Relaxed structures from a DFT study of CO adsorbed on Al-terminated RuAl(100) precovered with 5.6 C per nm²

They can include metastable forms and reference structures, such as a clean host or a free molecule. Learned potentials proposed many of the starting structures, and made any amorphous part.

A slab (Al48C6Ru36), relaxed in rev-vdW-DF2 with the first 48 atoms held:
90
Lattice="10.7907 0 0 -4.1503 9.9606 0 0 0 22.5" pbc="T T F"
Al 0 0 6
Al 4.15 0.83 6
Al 8.3 1.66 6
Al 1.66 2.49 6
Al 5.81 3.32 6
Al -0.83 4.15 6
Al 3.32 4.98 6
Al 7.471 5.81 6
Al 0.83 6.64 6
Al 4.98 7.471 6
Al -1.66 8.3 6
Al 2.49 9.131 6
Ru 2.075 0.415 7.496
Ru 6.225 1.245 7.496
Ru -0.415 2.075 7.496
Ru 3.735 2.905 7.496
Ru 7.886 3.735 7.496
Ru 1.245 4.565 7.496
Ru 5.395 5.395 7.496
Ru -1.245 6.225 7.496
Ru 2.905 7.056 7.496
Ru 7.055 7.886 7.496
Ru 0.415 8.716 7.496
Ru 4.565 9.546 7.496
Al 0 0 8.993
Al 4.15 0.83 8.993
Al 8.3 1.66 8.993
Al 1.66 2.49 8.993
Al 5.81 3.32 8.993
Al -0.83 4.15 8.993
Al 3.32 4.98 8.993
Al 7.471 5.81 8.993
Al 0.83 6.64 8.993
Al 4.98 7.471 8.993
Al -1.66 8.3 8.993
Al 2.49 9.131 8.993
Ru 2.075 0.415 10.489
Ru 6.225 1.245 10.489
Ru -0.415 2.075 10.489
Ru 3.735 2.905 10.489
Ru 7.886 3.735 10.489
Ru 1.245 4.565 10.489
Ru 5.395 5.395 10.489
Ru -1.245 6.225 10.489
Ru 2.905 7.056 10.489
Ru 7.055 7.886 10.489
Ru 0.415 8.716 10.489
Ru 4.565 9.546 10.489
Al 0.02 0.03 11.92
Al 1.646 2.469 11.921
Al 3.341 5.011 11.92
Al 4.966 7.449 11.921
Al 4.16 0.779 12.002
Al 8.284 1.704 11.998
Al 5.857 3.321 11.998
Al -0.881 4.14 12.002
Al 7.48 5.759 12.002
Al 0.813 6.684 11.998
Al -1.613 8.302 11.998
Al 2.439 9.12 12.002
Ru 3.711 2.931 13.336
Ru 1.279 4.553 13.336
Ru 7.031 7.912 13.336
Ru 4.599 9.533 13.336
Ru 6.225 1.244 13.477
Ru -1.246 6.225 13.477
Ru 2.023 0.459 13.573
Ru -0.355 2.044 13.573
Ru 5.343 5.439 13.573
Ru 2.965 7.025 13.573
Ru 7.885 3.734 13.794
Ru 0.414 8.715 13.794
Al 4.168 0.992 14.934
C 0.921 1.381 14.929
Al -0.688 4.229 14.934
Al 7.488 5.972 14.934
C 4.241 6.361 14.929
Al 2.632 9.209 14.934
Al 8.275 1.53 14.962
Al 5.701 3.247 14.961
Al 0.804 6.511 14.961
Al -1.77 8.227 14.961
Al 3.166 4.749 15.123
Al 6.487 9.729 15.123
C 3.856 2.874 15.664
C 1.17 4.664 15.664
C 7.176 7.854 15.664
C 4.49 9.645 15.664
Al 1.875 2.812 15.751
Al 5.196 7.793 15.752

A slab (Al48C6Ru36), relaxed in rev-vdW-DF2 with the first 48 atoms held:
90
Lattice="10.7907 0 0 -4.1503 9.9606 0 0 0 22.5" pbc="T T F"
Al 0 0 6
Al 4.15 0.83 6
Al 8.3 1.66 6
Al 1.66 2.49 6
Al 5.81 3.32 6
Al -0.83 4.15 6
Al 3.32 4.98 6
Al 7.471 5.81 6
Al 0.83 6.64 6
Al 4.98 7.471 6
Al -1.66 8.3 6
Al 2.49 9.131 6
Ru 2.075 0.415 7.496
Ru 6.225 1.245 7.496
Ru -0.415 2.075 7.496
Ru 3.735 2.905 7.496
Ru 7.886 3.735 7.496
Ru 1.245 4.565 7.496
Ru 5.395 5.395 7.496
Ru -1.245 6.225 7.496
Ru 2.905 7.056 7.496
Ru 7.055 7.886 7.496
Ru 0.415 8.716 7.496
Ru 4.565 9.546 7.496
Al 0 0 8.993
Al 4.15 0.83 8.993
Al 8.3 1.66 8.993
Al 1.66 2.49 8.993
Al 5.81 3.32 8.993
Al -0.83 4.15 8.993
Al 3.32 4.98 8.993
Al 7.471 5.81 8.993
Al 0.83 6.64 8.993
Al 4.98 7.471 8.993
Al -1.66 8.3 8.993
Al 2.49 9.131 8.993
Ru 2.075 0.415 10.489
Ru 6.225 1.245 10.489
Ru -0.415 2.075 10.489
Ru 3.735 2.905 10.489
Ru 7.886 3.735 10.489
Ru 1.245 4.565 10.489
Ru 5.395 5.395 10.489
Ru -1.245 6.225 10.489
Ru 2.905 7.056 10.489
Ru 7.055 7.886 10.489
Ru 0.415 8.716 10.489
Ru 4.565 9.546 10.489
Al 4.131 0.799 11.948
Al 8.319 1.692 11.947
Al 1.664 2.538 11.876
Al 6.636 9.913 11.876
Al 5.8 3.335 11.981
Al -0.855 4.136 12.005
Al 3.331 4.974 11.975
Al 7.475 5.818 11.966
Al 0.826 6.632 11.967
Al 4.969 7.477 11.976
Al -1.635 8.314 12.005
Al 2.501 9.116 11.981
Ru 3.706 2.829 13.405
Ru 4.595 9.622 13.405
Ru 1.931 0.547 13.487
Ru -0.272 1.942 13.488
Ru 1.244 4.515 13.463
Ru 7.057 7.936 13.463
Ru 6.226 1.245 13.644
Ru 7.819 3.657 13.629
Ru 5.381 5.402 13.558
Ru -1.245 6.226 13.625
Ru 2.92 7.049 13.557
Ru 0.481 8.794 13.629
Al 7.42 5.888 14.787
Al 0.881 6.563 14.787
Al -0.767 4.103 14.894
Al 3.256 4.898 14.901
Al 5.044 7.553 14.901
Al -1.723 8.349 14.894
C 5.293 0.072 15.016
C 7.158 2.419 15.017
Al 5.464 3.465 15.119
Al 2.837 8.986 15.118
Al 1.636 2.578 15.257
Al 6.664 9.871 15.256
C 1.993 0.25 15.568
Al 3.761 1.112 15.57
Al 8.689 1.378 15.568
C -0.334 2.242 15.568
C 3.574 3.071 15.731
C 4.726 9.379 15.732

A slab (Al48C6Ru36), relaxed in rev-vdW-DF2 with the first 48 atoms held:
90
Lattice="10.7907 0 0 -4.1503 9.9606 0 0 0 22.5" pbc="T T F"
Al 0 0 6
Al 4.15 0.83 6
Al 8.3 1.66 6
Al 1.66 2.49 6
Al 5.81 3.32 6
Al -0.83 4.15 6
Al 3.32 4.98 6
Al 7.471 5.81 6
Al 0.83 6.64 6
Al 4.98 7.471 6
Al -1.66 8.3 6
Al 2.49 9.131 6
Ru 2.075 0.415 7.496
Ru 6.225 1.245 7.496
Ru -0.415 2.075 7.496
Ru 3.735 2.905 7.496
Ru 7.886 3.735 7.496
Ru 1.245 4.565 7.496
Ru 5.395 5.395 7.496
Ru -1.245 6.225 7.496
Ru 2.905 7.056 7.496
Ru 7.055 7.886 7.496
Ru 0.415 8.716 7.496
Ru 4.565 9.546 7.496
Al 0 0 8.993
Al 4.15 0.83 8.993
Al 8.3 1.66 8.993
Al 1.66 2.49 8.993
Al 5.81 3.32 8.993
Al -0.83 4.15 8.993
Al 3.32 4.98 8.993
Al 7.471 5.81 8.993
Al 0.83 6.64 8.993
Al 4.98 7.471 8.993
Al -1.66 8.3 8.993
Al 2.49 9.131 8.993
Ru 2.075 0.415 10.489
Ru 6.225 1.245 10.489
Ru -0.415 2.075 10.489
Ru 3.735 2.905 10.489
Ru 7.886 3.735 10.489
Ru 1.245 4.565 10.489
Ru 5.395 5.395 10.489
Ru -1.245 6.225 10.489
Ru 2.905 7.056 10.489
Ru 7.055 7.886 10.489
Ru 0.415 8.716 10.489
Ru 4.565 9.546 10.489
Al 3.317 4.991 11.936
Al 4.97 7.471 11.936
Al 10.778 0.02 11.959
Al 4.146 0.806 11.952
Al 8.297 1.668 11.983
Al 1.638 2.494 11.96
Al 5.849 3.315 11.957
Al -0.839 4.151 11.984
Al 7.49 5.776 11.958
Al 0.826 6.641 11.967
Al -1.638 8.313 11.953
Al 2.487 9.133 11.967
Ru 3.727 2.892 13.334
Ru 7.064 7.898 13.334
Ru 5.403 5.39 13.415
Ru 2.919 7.047 13.38
Ru 1.272 4.588 13.509
Ru 4.554 9.511 13.509
Ru 2.06 0.425 13.624
Ru 6.137 1.191 13.581
Ru -1.229 6.328 13.581
Ru -0.317 2.01 13.65
Ru 7.873 3.744 13.689
Ru 0.433 8.703 13.666
Al 8.27 1.59 14.76
Al -0.776 4.206 14.76
Al 5.661 3.401 14.917
Al 7.338 5.917 14.917
C -0.381 7.412 15.034
C 1.314 9.952 15.035
C 0.908 1.191 15.063
Al 3.517 5.005 15.055
Al 5.032 7.277 15.054
Al 3.932 1.165 15.183
Al 1.883 2.894 15.153
Al 1.271 6.416 15.207
Al -2.054 8.375 15.184
Al 2.868 8.81 15.209
Al 6.352 9.598 15.154
C 3.809 3.082 15.702
C 3.134 6.902 15.717
C 6.919 7.748 15.702

A slab (Al48C7ORu36), relaxed in rev-vdW-DF2 with the first 48 atoms held:
92
Lattice="10.7907 0 0 -4.1503 9.9606 0 0 0 25" pbc="T T F"
Al 0 0 6
Al 4.15 0.83 6
Al 8.3 1.66 6
Al 1.66 2.49 6
Al 5.81 3.32 6
Al -0.83 4.15 6
Al 3.32 4.98 6
Al 7.471 5.81 6
Al 0.83 6.64 6
Al 4.98 7.471 6
Al -1.66 8.3 6
Al 2.49 9.131 6
Ru 2.075 0.415 7.496
Ru 6.225 1.245 7.496
Ru -0.415 2.075 7.496
Ru 3.735 2.905 7.496
Ru 7.886 3.735 7.496
Ru 1.245 4.565 7.496
Ru 5.395 5.395 7.496
Ru -1.245 6.225 7.496
Ru 2.905 7.056 7.496
Ru 7.055 7.886 7.496
Ru 0.415 8.716 7.496
Ru 4.565 9.546 7.496
Al 0 0 8.993
Al 4.15 0.83 8.993
Al 8.3 1.66 8.993
Al 1.66 2.49 8.993
Al 5.81 3.32 8.993
Al -0.83 4.15 8.993
Al 3.32 4.98 8.993
Al 7.471 5.81 8.993
Al 0.83 6.64 8.993
Al 4.98 7.471 8.993
Al -1.66 8.3 8.993
Al 2.49 9.131 8.993
Ru 2.075 0.415 10.489
Ru 6.225 1.245 10.489
Ru -0.415 2.075 10.489
Ru 3.735 2.905 10.489
Ru 7.886 3.735 10.489
Ru 1.245 4.565 10.489
Ru 5.395 5.395 10.489
Ru -1.245 6.225 10.489
Ru 2.905 7.056 10.489
Ru 7.055 7.886 10.489
Ru 0.415 8.716 10.489
Ru 4.565 9.546 10.489
Al 0.035 0.03 11.915
Al 1.655 2.46 11.923
Al 3.335 5.023 11.915
Al 4.955 7.454 11.923
Al 4.16 0.798 12.002
Al 8.281 1.711 12.001
Al 5.865 3.322 12.001
Al -0.887 4.137 12.003
Al 7.48 5.753 12.003
Al 0.808 6.666 11.983
Al -1.628 8.29 11.983
Al 2.456 9.128 12.002
Ru 3.724 2.968 13.324
Ru 1.267 4.537 13.323
Ru 7.022 7.895 13.323
Ru 4.629 9.559 13.324
Ru 6.22 1.237 13.499
Ru -1.237 6.237 13.492
Ru 2.048 0.431 13.565
Ru -0.317 2.024 13.589
Ru 5.311 5.466 13.59
Ru 2.931 7.036 13.565
Ru 7.887 3.737 13.782
Ru 0.426 8.731 14.303
Al 4.132 1.14 14.92
C 0.968 1.38 14.942
Al -0.698 4.2 14.936
Al 7.466 5.952 14.936
C 4.222 6.404 14.941
Al 2.784 9.234 14.919
Al 8.298 1.554 14.969
Al 5.713 3.277 14.969
Al 0.814 6.379 14.952
Al -1.894 8.186 14.953
Al 3.144 4.77 15.117
Al 6.515 9.718 15.118
C 3.868 2.954 15.704
C 1.152 4.61 15.705
C 7.133 7.817 15.705
C 4.56 9.688 15.703
Al 1.895 2.807 15.816
Al 5.183 7.809 15.815
C 0.446 8.753 16.147
O 0.463 8.773 17.325

A slab (Al48C7ORu36), relaxed in rev-vdW-DF2 with the first 48 atoms held:
92
Lattice="10.7907 0 0 -4.1503 9.9606 0 0 0 25" pbc="T T F"
Al 0 0 6
Al 4.15 0.83 6
Al 8.3 1.66 6
Al 1.66 2.49 6
Al 5.81 3.32 6
Al -0.83 4.15 6
Al 3.32 4.98 6
Al 7.471 5.81 6
Al 0.83 6.64 6
Al 4.98 7.471 6
Al -1.66 8.3 6
Al 2.49 9.131 6
Ru 2.075 0.415 7.496
Ru 6.225 1.245 7.496
Ru -0.415 2.075 7.496
Ru 3.735 2.905 7.496
Ru 7.886 3.735 7.496
Ru 1.245 4.565 7.496
Ru 5.395 5.395 7.496
Ru -1.245 6.225 7.496
Ru 2.905 7.056 7.496
Ru 7.055 7.886 7.496
Ru 0.415 8.716 7.496
Ru 4.565 9.546 7.496
Al 0 0 8.993
Al 4.15 0.83 8.993
Al 8.3 1.66 8.993
Al 1.66 2.49 8.993
Al 5.81 3.32 8.993
Al -0.83 4.15 8.993
Al 3.32 4.98 8.993
Al 7.471 5.81 8.993
Al 0.83 6.64 8.993
Al 4.98 7.471 8.993
Al -1.66 8.3 8.993
Al 2.49 9.131 8.993
Ru 2.075 0.415 10.489
Ru 6.225 1.245 10.489
Ru -0.415 2.075 10.489
Ru 3.735 2.905 10.489
Ru 7.886 3.735 10.489
Ru 1.245 4.565 10.489
Ru 5.395 5.395 10.489
Ru -1.245 6.225 10.489
Ru 2.905 7.056 10.489
Ru 7.055 7.886 10.489
Ru 0.415 8.716 10.489
Ru 4.565 9.546 10.489
Al 0.008 0.025 11.905
Al 1.663 2.479 11.918
Al 3.341 4.998 11.904
Al 4.969 7.469 11.918
Al 4.168 0.785 12.02
Al 8.268 1.703 12.015
Al 5.863 3.307 12.015
Al -0.888 4.136 11.992
Al 7.479 5.75 11.993
Al 0.804 6.692 11.983
Al -1.601 8.297 11.984
Al 2.442 9.13 12.019
Ru 3.726 2.952 13.34
Ru 1.262 4.571 13.33
Ru 7.054 7.902 13.329
Ru 4.612 9.556 13.34
Ru -1.247 6.222 13.445
Ru 1.991 0.429 13.519
Ru 2.95 6.984 13.519
Ru -0.318 2.061 13.557
Ru 5.343 5.48 13.558
Ru 7.871 3.714 13.781
Ru 0.425 8.732 13.762
Ru 6.215 1.231 13.855
Al 3.887 1.035 14.94
C 0.955 1.395 14.933
Al -0.722 4.255 14.922
Al 7.525 5.951 14.921
C 4.239 6.399 14.934
Al 2.781 8.967 14.94
Al 8.506 1.524 14.992
Al 5.605 3.457 14.991
Al 0.766 6.547 14.952
Al -1.721 8.205 14.952
Al 3.093 4.819 15.118
Al 6.579 9.689 15.114
C 3.768 2.957 15.643
C 4.601 9.596 15.642
C 6.162 1.15 15.735
C 1.104 4.724 15.681
C 7.257 7.816 15.68
Al 1.79 2.892 15.789
Al 5.303 7.744 15.79
O 6.124 1.093 16.923

A slab (Al48C6Ru36), relaxed in rev-vdW-DF2 with the first 48 atoms held:
90
Lattice="10.7907 0 0 -4.1503 9.9606 0 0 0 25" pbc="T T F"
Al 0 0 6
Al 4.15 0.83 6
Al 8.3 1.66 6
Al 1.66 2.49 6
Al 5.81 3.32 6
Al -0.83 4.15 6
Al 3.32 4.98 6
Al 7.471 5.81 6
Al 0.83 6.64 6
Al 4.98 7.471 6
Al -1.66 8.3 6
Al 2.49 9.131 6
Ru 2.075 0.415 7.496
Ru 6.225 1.245 7.496
Ru -0.415 2.075 7.496
Ru 3.735 2.905 7.496
Ru 7.886 3.735 7.496
Ru 1.245 4.565 7.496
Ru 5.395 5.395 7.496
Ru -1.245 6.225 7.496
Ru 2.905 7.056 7.496
Ru 7.055 7.886 7.496
Ru 0.415 8.716 7.496
Ru 4.565 9.546 7.496
Al 0 0 8.993
Al 4.15 0.83 8.993
Al 8.3 1.66 8.993
Al 1.66 2.49 8.993
Al 5.81 3.32 8.993
Al -0.83 4.15 8.993
Al 3.32 4.98 8.993
Al 7.471 5.81 8.993
Al 0.83 6.64 8.993
Al 4.98 7.471 8.993
Al -1.66 8.3 8.993
Al 2.49 9.131 8.993
Ru 2.075 0.415 10.489
Ru 6.225 1.245 10.489
Ru -0.415 2.075 10.489
Ru 3.735 2.905 10.489
Ru 7.886 3.735 10.489
Ru 1.245 4.565 10.489
Ru 5.395 5.395 10.489
Ru -1.245 6.225 10.489
Ru 2.905 7.056 10.489
Ru 7.055 7.886 10.489
Ru 0.415 8.716 10.489
Ru 4.565 9.546 10.489
Al 0.02 0.03 11.921
Al 1.646 2.469 11.922
Al 3.34 5.01 11.921
Al 4.966 7.45 11.922
Al 4.161 0.779 12.001
Al 8.284 1.704 11.998
Al 5.857 3.322 11.998
Al -0.881 4.14 12.001
Al 7.481 5.759 12.001
Al 0.813 6.684 11.998
Al -1.613 8.301 11.998
Al 2.439 9.121 12.001
Ru 3.712 2.929 13.336
Ru 1.277 4.553 13.335
Ru 7.032 7.91 13.336
Ru 4.597 9.533 13.335
Ru 6.225 1.245 13.476
Ru -1.245 6.225 13.476
Ru 2.024 0.459 13.574
Ru -0.354 2.045 13.575
Ru 5.344 5.44 13.575
Ru 2.965 7.025 13.573
Ru 7.885 3.734 13.795
Ru 0.415 8.714 13.794
Al 4.17 0.991 14.934
C 0.921 1.38 14.928
Al -0.689 4.23 14.934
Al 7.49 5.972 14.934
C 4.239 6.361 14.928
Al 2.632 9.211 14.934
Al 8.275 1.53 14.961
Al 5.7 3.246 14.961
Al 0.804 6.51 14.961
Al -1.77 8.227 14.961
Al 3.166 4.747 15.12
Al 6.486 9.729 15.12
Al 1.875 2.812 15.749
C 3.855 2.873 15.663
C 1.17 4.664 15.664
Al 5.195 7.793 15.748
C 7.176 7.854 15.664
C 4.49 9.644 15.663
